Relaxed structures from a DFT study of Fe on Ag's site at the intrinsic stacking fault on (111) in Ag (Fm-3m)

They can include metastable forms and reference structures, such as a clean host or a free molecule. Learned potentials proposed many of the starting structures, and made any amorphous part.

A guest at one site (Ag131Fe, net moment 3.2 μB), relaxed in r2SCAN:
132
Lattice="8.7081 -5.0276 0 0 10.0552 0 0 0 26.0866" pbc="T T T"
Ag 2.903 0.017 0.034
Ag 1.466 2.505 0.034
Ag 4.34 2.505 0.034
Ag 5.805 -3.352 2.363
Ag 1.463 -0.818 2.363
Ag 4.342 -0.818 2.363
Ag 7.257 -0.838 2.363
Ag 0.023 1.676 2.363
Fe 2.903 1.676 2.363
Ag 5.782 1.676 2.363
Ag 1.463 4.17 2.363
Ag 4.342 4.17 2.363
Ag 7.257 4.19 2.363
Ag 0 6.703 2.363
Ag 2.903 6.703 2.363
Ag 7.259 -4.188 4.729
Ag 5.803 -1.675 4.729
Ag 8.704 -1.674 4.73
Ag 1.466 0.846 4.691
Ag 4.34 0.846 4.691
Ag 7.255 0.84 4.729
Ag 2.903 3.335 4.691
Ag 5.809 3.354 4.73
Ag 1.451 5.863 4.729
Ag 4.355 5.863 4.729
Ag 0.003 8.38 4.729
Ag 2.903 8.375 4.73
Ag 7.256 -2.513 7.1
Ag 0.005 0.003 7.089
Ag 2.903 0.003 7.084
Ag 5.8 0.003 7.089
Ag 8.707 0 7.1
Ag 1.454 2.512 7.084
Ag 4.352 2.512 7.084
Ag 7.257 2.515 7.1
Ag 2.903 5.021 7.089
Ag 5.807 5.028 7.1
Ag 1.452 7.54 7.1
Ag 4.354 7.54 7.1
Ag 5.805 -3.352 9.471
Ag 1.453 -0.837 9.464
Ag 4.353 -0.837 9.464
Ag 7.254 -0.837 9.469
Ag 0.002 1.677 9.464
Ag 2.903 1.676 9.462
Ag 5.804 1.677 9.464
Ag 1.451 4.188 9.464
Ag 4.354 4.188 9.464
Ag 7.259 4.191 9.469
Ag 0 6.703 9.471
Ag 2.903 6.701 9.469
Ag 7.258 -4.189 11.844
Ag 2.903 -1.676 11.842
Ag 5.804 -1.675 11.844
Ag 1.452 0.838 11.841
Ag 4.354 0.838 11.841
Ag 7.256 0.839 11.844
Ag 0 3.352 11.842
Ag 2.903 3.351 11.841
Ag 5.805 3.352 11.842
Ag 1.451 5.864 11.844
Ag 4.354 5.864 11.844
Ag 0.001 8.38 11.844
Ag 5.805 -3.352 14.225
Ag 1.452 -0.837 14.224
Ag 4.354 -0.837 14.224
Ag 7.257 -0.838 14.223
Ag 0.001 1.676 14.224
Ag 2.903 1.676 14.224
Ag 5.805 1.676 14.224
Ag 1.452 4.189 14.224
Ag 4.354 4.189 14.224
Ag 7.256 4.19 14.223
Ag 0 6.703 14.225
Ag 2.903 6.704 14.223
Ag 7.257 -4.191 16.6
Ag 2.903 -1.675 16.6
Ag 5.806 -1.675 16.6
Ag 1.452 0.838 16.601
Ag 4.353 0.838 16.601
Ag 7.256 0.837 16.6
Ag 0.001 3.351 16.6
Ag 2.903 3.351 16.601
Ag 5.805 3.351 16.6
Ag 1.452 5.866 16.6
Ag 4.353 5.866 16.6
Ag -0.001 8.38 16.6
Ag 4.354 -2.512 18.972
Ag 7.258 -2.515 18.972
Ag 0 0 18.973
Ag 2.903 0 18.975
Ag 5.805 0 18.973
Ag 1.452 2.514 18.975
Ag 4.354 2.514 18.975
Ag 7.255 2.513 18.972
Ag 0.001 5.027 18.972
Ag 2.903 5.028 18.973
Ag 5.804 5.027 18.972
Ag 1.451 7.543 18.972
Ag 5.805 -3.352 21.341
Ag 1.451 -0.836 21.348
Ag 4.354 -0.836 21.348
Ag 7.259 -0.839 21.343
Ag 0.002 1.675 21.348
Ag 2.903 1.676 21.35
Ag 5.804 1.675 21.348
Ag 1.453 4.189 21.348
Ag 4.353 4.189 21.348
Ag 7.254 4.188 21.343
Ag 0 6.703 21.341
Ag 2.903 6.706 21.343
Ag 2.903 -1.67 23.723
Ag 5.807 -1.676 23.712
Ag 1.454 0.839 23.728
Ag 4.352 0.839 23.728
Ag 7.258 0.837 23.712
Ag 0.005 3.349 23.723
Ag 2.903 3.349 23.728
Ag 5.8 3.349 23.723
Ag 8.707 3.352 23.712
Ag 1.452 5.867 23.712
Ag 4.354 5.867 23.712
Ag 7.256 5.864 23.712
Ag 4.355 -2.511 26.083
Ag 7.259 -2.516 26.083
Ag 5.809 -0.002 26.081
Ag 7.255 2.512 26.083
Ag 0.003 5.027 26.083
Ag 2.903 5.032 26.081
Ag 5.803 5.027 26.083
Ag 8.704 5.025 26.081
Ag 1.45 7.544 26.083

A guest at one site (Ag131Fe, net moment 3.2 μB), relaxed in r2SCAN:
132
Lattice="8.7081 -5.0276 0 0 10.0552 0 0 0 26.0866" pbc="T T T"
Ag 5.806 -3.352 2.364
Ag 1.451 -0.838 2.366
Ag 4.354 -0.838 2.365
Ag 7.257 -0.838 2.364
Ag 0 1.676 2.366
Ag 2.902 1.676 2.366
Ag 5.805 1.675 2.364
Ag 1.451 4.189 2.365
Ag 4.353 4.189 2.364
Ag 7.257 4.19 2.365
Ag 0 6.704 2.364
Ag 2.903 6.704 2.364
Ag 7.256 -4.19 4.737
Ag 2.903 -1.677 4.737
Ag 5.806 -1.676 4.735
Ag 1.451 0.838 4.738
Ag 4.355 0.838 4.737
Ag 7.257 0.838 4.734
Ag 0 3.352 4.737
Ag 2.903 3.352 4.737
Ag 5.805 3.352 4.735
Ag 1.451 5.866 4.735
Ag 4.354 5.866 4.734
Ag 0 8.379 4.737
Ag 4.356 -2.514 7.106
Ag 7.26 -2.516 7.111
Ag -0.001 0 7.108
Ag 2.903 0 7.108
Ag 5.807 -0.001 7.106
Ag 1.451 2.515 7.108
Ag 4.35 2.512 7.111
Ag 7.255 2.513 7.106
Ag 0 5.029 7.106
Ag 2.902 5.029 7.106
Ag 5.804 5.026 7.106
Ag 1.451 7.546 7.111
Ag 5.81 -3.355 9.478
Ag 1.451 -0.819 9.494
Ag 4.358 -0.84 9.473
Ag 7.261 -0.84 9.478
Ag 0.016 1.666 9.494
Ag 2.886 1.666 9.494
Ag 5.801 1.673 9.478
Ag 1.451 4.194 9.473
Ag 4.349 4.187 9.478
Ag 7.253 4.187 9.473
Ag 0 6.709 9.478
Ag 2.903 6.709 9.478
Ag 7.297 -4.192 11.847
Ag 5.807 -1.677 11.846
Ag 2.884 -1.64 11.847
Fe 1.451 0.838 11.849
Ag 4.314 0.836 11.847
Ag 7.257 0.838 11.847
Ag 0.022 3.318 11.847
Ag 2.881 3.318 11.847
Ag 5.804 3.351 11.846
Ag 1.451 5.867 11.846
Ag 4.354 5.866 11.847
Ag 0.018 8.415 11.847
Ag 5.81 -3.354 14.219
Ag 1.451 -0.819 14.205
Ag 4.358 -0.84 14.224
Ag 7.261 -0.841 14.219
Ag 0.016 1.667 14.205
Ag 2.887 1.667 14.205
Ag 5.801 1.673 14.219
Ag 1.451 4.195 14.224
Ag 4.349 4.187 14.219
Ag 7.252 4.187 14.224
Ag 0 6.709 14.219
Ag 2.903 6.709 14.219
Ag 7.259 -4.188 16.594
Ag 2.901 -1.675 16.594
Ag 5.806 -1.676 16.594
Ag 1.451 0.838 16.6
Ag 4.352 0.839 16.594
Ag 7.257 0.838 16.591
Ag 0 3.349 16.594
Ag 2.903 3.349 16.594
Ag 5.805 3.352 16.594
Ag 1.451 5.866 16.594
Ag 4.354 5.866 16.591
Ag 0.002 8.38 16.594
Ag 4.355 -2.514 18.964
Ag 7.256 -2.514 18.966
Ag -0.001 0 18.967
Ag 2.903 0 18.967
Ag 5.806 0 18.964
Ag 1.451 2.514 18.967
Ag 4.355 2.514 18.966
Ag 7.256 2.513 18.964
Ag 0 5.028 18.964
Ag 2.903 5.028 18.964
Ag 5.805 5.027 18.964
Ag 1.451 7.541 18.966
Ag 5.806 -3.352 21.337
Ag 1.451 -0.838 21.337
Ag 4.354 -0.838 21.336
Ag 7.257 -0.838 21.337
Ag 0 1.676 21.337
Ag 2.903 1.676 21.337
Ag 5.805 1.675 21.337
Ag 1.451 4.19 21.336
Ag 4.353 4.19 21.337
Ag 7.257 4.19 21.336
Ag 0 6.704 21.337
Ag 2.903 6.704 21.337
Ag 7.257 -4.19 23.709
Ag 2.903 -1.676 23.709
Ag 5.806 -1.676 23.708
Ag 1.451 0.838 23.707
Ag 4.354 0.838 23.709
Ag 7.257 0.838 23.709
Ag 0 3.352 23.709
Ag 2.902 3.352 23.709
Ag 5.805 3.352 23.708
Ag 1.451 5.866 23.708
Ag 4.354 5.866 23.709
Ag 0 8.38 23.709
Ag 4.354 -2.514 26.08
Ag 7.257 -2.514 26.08
Ag 0.001 0 26.08
Ag 2.902 0 26.08
Ag 5.805 0 26.08
Ag 1.451 2.513 26.08
Ag 4.353 2.513 26.08
Ag 7.257 2.514 26.08
Ag 0 5.027 26.08
Ag 2.903 5.027 26.08
Ag 5.805 5.028 26.08
Ag 1.451 7.542 26.08

A guest at one site (Ag131Fe, net moment 3.2 μB), relaxed in r2SCAN:
132
Lattice="8.7081 -5.0276 0 0 10.0552 0 0 0 26.0866" pbc="T T T"
Ag 5.805 -3.352 2.365
Ag 1.451 -0.839 2.368
Ag 4.354 -0.839 2.368
Ag 7.257 -0.838 2.366
Ag -0.001 1.676 2.368
Ag 2.903 1.676 2.368
Ag 5.806 1.676 2.368
Ag 1.451 4.19 2.368
Ag 4.354 4.19 2.368
Ag 7.257 4.19 2.366
Ag 0 6.703 2.365
Ag 2.903 6.704 2.366
Ag 2.903 -1.671 4.742
Ag 5.807 -1.677 4.737
Ag 1.451 0.838 4.739
Ag 4.354 0.838 4.739
Ag 7.259 0.837 4.737
Ag 0.004 3.349 4.742
Ag 5.801 3.349 4.742
Ag 2.903 3.352 4.739
Ag 8.706 3.351 4.737
Ag 1.452 5.868 4.737
Ag 4.354 5.868 4.737
Ag 7.255 5.864 4.737
Ag 4.355 -2.508 7.11
Ag 7.262 -2.517 7.11
Ag 2.903 0.019 7.126
Ag 5.81 -0.003 7.103
Ag 1.468 2.504 7.126
Ag 4.337 2.504 7.126
Ag 7.252 2.51 7.11
Ag 0.005 5.025 7.11
Ag 2.903 5.033 7.103
Ag 5.8 5.025 7.11
Ag 8.703 5.025 7.103
Ag 1.451 7.547 7.11
Ag 5.805 -3.352 9.473
Ag 1.471 -0.804 9.473
Ag 4.335 -0.804 9.473
Ag 7.257 -0.838 9.473
Ag 0.039 1.676 9.473
Fe 2.903 1.676 9.474
Ag 5.766 1.676 9.473
Ag 1.471 4.156 9.473
Ag 4.334 4.156 9.473
Ag 7.257 4.19 9.473
Ag 0 6.703 9.473
Ag 2.903 6.704 9.473
Ag 7.262 -4.187 11.84
Ag 5.8 -1.673 11.84
Ag 8.703 -1.673 11.847
Ag 1.468 0.848 11.824
Ag 4.337 0.848 11.824
Ag 7.251 0.841 11.84
Ag 2.903 3.332 11.824
Ag 5.81 3.355 11.847
Ag 1.451 5.859 11.84
Ag 4.354 5.859 11.84
Ag 0.005 8.382 11.84
Ag 2.903 8.374 11.847
Ag 5.805 -3.352 14.217
Ag 1.451 -0.835 14.219
Ag 4.354 -0.835 14.219
Ag 7.256 -0.838 14.22
Ag 0.002 1.674 14.219
Ag 2.903 1.676 14.223
Ag 5.803 1.674 14.219
Ag 1.454 4.189 14.219
Ag 4.352 4.189 14.219
Ag 7.257 4.19 14.22
Ag 0 6.703 14.217
Ag 2.903 6.703 14.22
Ag 7.256 -4.19 16.595
Ag 5.806 -1.677 16.595
Ag 8.707 -1.675 16.594
Ag 1.451 0.838 16.596
Ag 4.354 0.838 16.596
Ag 7.258 0.838 16.595
Ag 2.903 3.352 16.596
Ag 5.807 3.352 16.594
Ag 1.451 5.866 16.595
Ag 4.355 5.866 16.595
Ag 0 8.379 16.595
Ag 2.903 8.378 16.594
Ag 4.354 -2.513 18.967
Ag 7.257 -2.514 18.967
Ag 0 0 18.966
Ag 2.903 0 18.965
Ag 5.805 0 18.966
Ag 1.451 2.514 18.965
Ag 4.354 2.514 18.965
Ag 7.256 2.513 18.967
Ag 0.001 5.028 18.967
Ag 2.903 5.027 18.966
Ag 5.805 5.028 18.967
Ag 1.451 7.542 18.967
Ag 5.805 -3.352 21.339
Ag 1.451 -0.837 21.339
Ag 4.354 -0.837 21.339
Ag 7.257 -0.838 21.338
Ag 0 1.675 21.339
Ag 2.903 1.676 21.337
Ag 5.805 1.675 21.339
Ag 1.452 4.19 21.339
Ag 4.353 4.19 21.339
Ag 7.257 4.19 21.338
Ag 0 6.703 21.339
Ag 2.903 6.703 21.338
Ag 7.257 -4.19 23.71
Ag 2.903 -1.675 23.709
Ag 5.805 -1.676 23.71
Ag 1.452 0.839 23.711
Ag 4.353 0.839 23.711
Ag 7.257 0.838 23.71
Ag 0.001 3.351 23.709
Ag 2.903 3.351 23.711
Ag 5.805 3.351 23.709
Ag 1.451 5.865 23.71
Ag 4.354 5.865 23.71
Ag 0 8.379 23.71
Ag 4.354 -2.513 26.081
Ag 7.257 -2.514 26.081
Ag 0 0 26.082
Ag 2.903 0 26.084
Ag 5.805 0 26.082
Ag 1.451 2.514 26.084
Ag 4.354 2.514 26.084
Ag 7.256 2.513 26.081
Ag 0.001 5.027 26.081
Ag 2.903 5.027 26.082
Ag 5.805 5.027 26.081
Ag 1.451 7.542 26.081

A guest at one site (Ag131Fe, net moment 3.2 μB), relaxed in r2SCAN:
132
Lattice="8.7081 -5.0276 0 0 10.0552 0 0 0 26.0866" pbc="T T T"
Ag 7.258 -2.515 0.001
Ag 0 0 0.003
Ag 2.901 -0.001 0.001
Ag 1.45 2.513 0.001
Ag 7.257 2.516 0.001
Ag 5.807 5.027 0.001
Ag 1.451 7.543 0.001
Ag 5.811 -3.355 2.376
Ag 1.449 -0.837 2.381
Ag 4.355 -0.839 2.365
Ag 7.257 -0.837 2.365
Ag 0 1.673 2.381
Ag 2.897 1.673 2.376
Ag 5.804 1.676 2.365
Ag 1.451 4.191 2.365
Ag 4.353 4.189 2.365
Ag 7.259 4.191 2.381
Ag 0 6.71 2.376
Ag 2.904 6.703 2.365
Ag 2.907 -1.678 4.735
Ag 5.808 -1.676 4.736
Ag 4.352 0.836 4.736
Ag 7.256 0.841 4.736
Ag 5.802 3.35 4.735
Ag 0 3.356 4.735
Ag 2.9 3.351 4.736
Ag 1.452 5.868 4.736
Ag 4.356 5.863 4.736
Ag 7.271 -4.198 4.774
Ag 1.437 0.83 4.774
Ag 0 8.396 4.774
Ag 4.354 -2.514 7.103
Ag 7.268 -2.534 7.103
Fe 0 0 7.102
Ag 2.88 0 7.103
Ag 5.805 0 7.103
Ag 1.44 2.494 7.103
Ag 4.354 2.514 7.103
Ag 7.268 2.534 7.103
Ag 0 5.028 7.103
Ag 2.903 5.028 7.103
Ag 5.828 5.028 7.103
Ag 1.44 7.561 7.103
Ag 1.437 -0.83 9.432
Ag 0 1.659 9.432
Ag 7.271 4.198 9.432
Ag 5.802 -3.35 9.47
Ag 4.352 -0.836 9.469
Ag 7.256 -0.84 9.469
Ag 2.906 1.678 9.47
Ag 5.808 1.676 9.469
Ag 1.452 4.187 9.469
Ag 4.356 4.192 9.469
Ag 0 6.699 9.47
Ag 2.9 6.704 9.469
Ag 7.259 -4.191 11.828
Ag 2.898 -1.673 11.834
Ag 5.805 -1.676 11.844
Ag 1.449 0.836 11.828
Ag 4.354 0.839 11.844
Ag 7.257 0.838 11.844
Ag 0 3.346 11.834
Ag 2.903 3.352 11.844
Ag 5.81 3.355 11.834
Ag 1.451 5.865 11.844
Ag 4.354 5.866 11.844
Ag 0 8.382 11.828
Ag 5.807 -3.353 14.219
Ag 1.45 -0.837 14.215
Ag 4.354 -0.839 14.221
Ag 7.258 -0.838 14.221
Ag 0 1.675 14.215
Ag 2.901 1.675 14.219
Ag 5.805 1.677 14.221
Ag 1.45 4.19 14.221
Ag 4.354 4.189 14.221
Ag 7.258 4.19 14.215
Ag 0 6.706 14.219
Ag 2.903 6.704 14.221
Ag 7.257 -4.19 16.594
Ag 2.902 -1.675 16.595
Ag 5.806 -1.676 16.596
Ag 1.451 0.838 16.594
Ag 4.353 0.838 16.596
Ag 7.257 0.839 16.596
Ag 0 3.35 16.595
Ag 2.902 3.351 16.596
Ag 5.807 3.352 16.595
Ag 1.451 5.866 16.596
Ag 4.355 5.865 16.596
Ag 0 8.38 16.594
Ag 4.354 -2.514 18.967
Ag 7.257 -2.514 18.968
Ag 0 0 18.967
Ag 2.902 0 18.968
Ag 5.805 0 18.969
Ag 1.451 2.513 18.968
Ag 4.354 2.514 18.967
Ag 7.257 2.514 18.968
Ag 0 5.028 18.967
Ag 2.903 5.028 18.969
Ag 5.806 5.028 18.968
Ag 1.451 7.542 18.968
Ag 5.806 -3.352 21.34
Ag 1.451 -0.838 21.341
Ag 4.354 -0.839 21.34
Ag 7.258 -0.838 21.34
Ag 0 1.675 21.341
Ag 2.902 1.676 21.34
Ag 5.805 1.677 21.34
Ag 1.45 4.19 21.34
Ag 4.354 4.189 21.34
Ag 7.257 4.19 21.341
Ag 0 6.704 21.34
Ag 2.903 6.704 21.34
Ag 7.257 -4.19 23.715
Ag 2.903 -1.676 23.713
Ag 5.807 -1.677 23.712
Ag 1.451 0.838 23.715
Ag 4.353 0.837 23.712
Ag 7.257 0.839 23.712
Ag 0 3.352 23.713
Ag 2.901 3.351 23.712
Ag 5.806 3.352 23.713
Ag 1.451 5.867 23.712
Ag 4.355 5.865 23.712
Ag 0 8.38 23.715
Ag 4.356 -2.515 26.083
Ag 5.805 0 26.081
Ag 4.352 2.512 26.083
Ag 0 5.03 26.083
Ag 2.903 5.028 26.081

A guest at one site (Ag131Fe, net moment 3.2 μB), relaxed in r2SCAN:
132
Lattice="8.7081 -5.0276 0 0 10.0552 0 0 0 26.0866" pbc="T T T"
Ag 1.437 -0.83 2.321
Ag 0 1.659 2.321
Ag 7.271 4.198 2.321
Ag 5.801 -3.349 2.361
Ag 4.352 -0.836 2.359
Ag 7.256 -0.841 2.359
Ag 2.907 1.678 2.361
Ag 5.808 1.676 2.359
Ag 1.452 4.187 2.359
Ag 4.356 4.192 2.359
Ag 0 6.699 2.361
Ag 2.9 6.704 2.359
Ag 7.259 -4.191 4.714
Ag 2.897 -1.673 4.719
Ag 5.804 -1.676 4.73
Ag 1.449 0.837 4.714
Ag 4.355 0.839 4.73
Ag 7.257 0.837 4.73
Ag 0 3.346 4.719
Ag 2.904 3.352 4.73
Ag 5.811 3.355 4.719
Ag 1.451 5.864 4.73
Ag 4.353 5.867 4.73
Ag 0 8.382 4.714
Ag 4.352 -2.513 7.099
Ag 7.257 -2.516 7.094
Ag 0 0 7.092
Ag 2.901 0.001 7.094
Ag 5.805 0 7.101
Ag 1.451 2.512 7.094
Ag 4.356 2.515 7.099
Ag 7.258 2.515 7.094
Ag 0 5.025 7.099
Ag 2.903 5.028 7.101
Ag 5.807 5.028 7.094
Ag 1.45 7.542 7.094
Ag 5.806 -3.352 9.469
Ag 1.451 -0.838 9.467
Ag 4.353 -0.837 9.47
Ag 7.257 -0.839 9.47
Ag 0 1.675 9.467
Ag 2.903 1.676 9.469
Ag 5.807 1.677 9.47
Ag 1.451 4.188 9.47
Ag 4.355 4.191 9.47
Ag 7.257 4.19 9.467
Ag 0 6.704 9.469
Ag 2.901 6.704 9.47
Ag 7.257 -4.19 11.845
Ag 2.902 -1.675 11.845
Ag 5.805 -1.677 11.846
Ag 1.451 0.838 11.845
Ag 4.354 0.839 11.846
Ag 7.258 0.838 11.846
Ag 0 3.351 11.845
Ag 2.903 3.351 11.846
Ag 5.806 3.352 11.845
Ag 1.45 5.865 11.846
Ag 4.354 5.866 11.846
Ag 0 8.38 11.845
Ag 5.806 -3.352 14.227
Ag 1.451 -0.838 14.227
Ag 4.354 -0.839 14.226
Ag 7.258 -0.838 14.226
Ag 0 1.675 14.227
Ag 2.902 1.675 14.227
Ag 5.805 1.677 14.226
Ag 1.45 4.19 14.226
Ag 4.354 4.189 14.226
Ag 7.257 4.19 14.227
Ag 0 6.704 14.227
Ag 2.903 6.704 14.226
Ag 7.257 -4.19 16.605
Ag 2.903 -1.676 16.603
Ag 5.807 -1.677 16.602
Ag 1.451 0.838 16.605
Ag 4.353 0.837 16.602
Ag 7.257 0.839 16.602
Ag 0 3.352 16.603
Ag 2.901 3.351 16.602
Ag 5.806 3.352 16.603
Ag 1.451 5.867 16.602
Ag 4.355 5.865 16.602
Ag 0 8.38 16.605
Ag 4.356 -2.515 18.973
Ag 7.258 -2.515 18.978
Ag 0 0 18.98
Ag 2.901 -0.001 18.978
Ag 5.805 0 18.971
Ag 1.45 2.513 18.978
Ag 4.352 2.513 18.973
Ag 7.257 2.516 18.978
Ag 0 5.03 18.973
Ag 2.903 5.028 18.971
Ag 5.807 5.027 18.978
Ag 1.451 7.543 18.978
Ag 4.355 -0.839 21.342
Ag 7.257 -0.837 21.342
Ag 5.804 1.676 21.342
Ag 1.451 4.191 21.342
Ag 4.353 4.189 21.342
Ag 2.904 6.703 21.342
Ag 5.811 -3.355 21.353
Ag 1.449 -0.837 21.358
Ag 0 1.673 21.358
Ag 2.897 1.673 21.353
Ag 7.259 4.191 21.358
Ag 0 6.71 21.353
Ag 2.907 -1.678 23.711
Ag 5.808 -1.676 23.712
Ag 4.352 0.836 23.712
Ag 7.256 0.841 23.712
Ag 5.801 3.349 23.711
Ag 0 3.356 23.711
Ag 2.9 3.351 23.712
Ag 1.452 5.868 23.712
Ag 4.356 5.863 23.712
Ag 7.271 -4.198 23.751
Ag 1.437 0.83 23.751
Ag 0 8.396 23.751
Ag 4.354 -2.514 26.079
Ag 7.268 -2.534 26.079
Fe 0 0 26.079
Ag 2.88 0 26.079
Ag 5.805 0 26.079
Ag 1.44 2.494 26.079
Ag 4.354 2.514 26.079
Ag 7.268 2.534 26.079
Ag 0 5.028 26.079
Ag 2.903 5.028 26.079
Ag 5.829 5.028 26.079
Ag 1.44 7.561 26.079
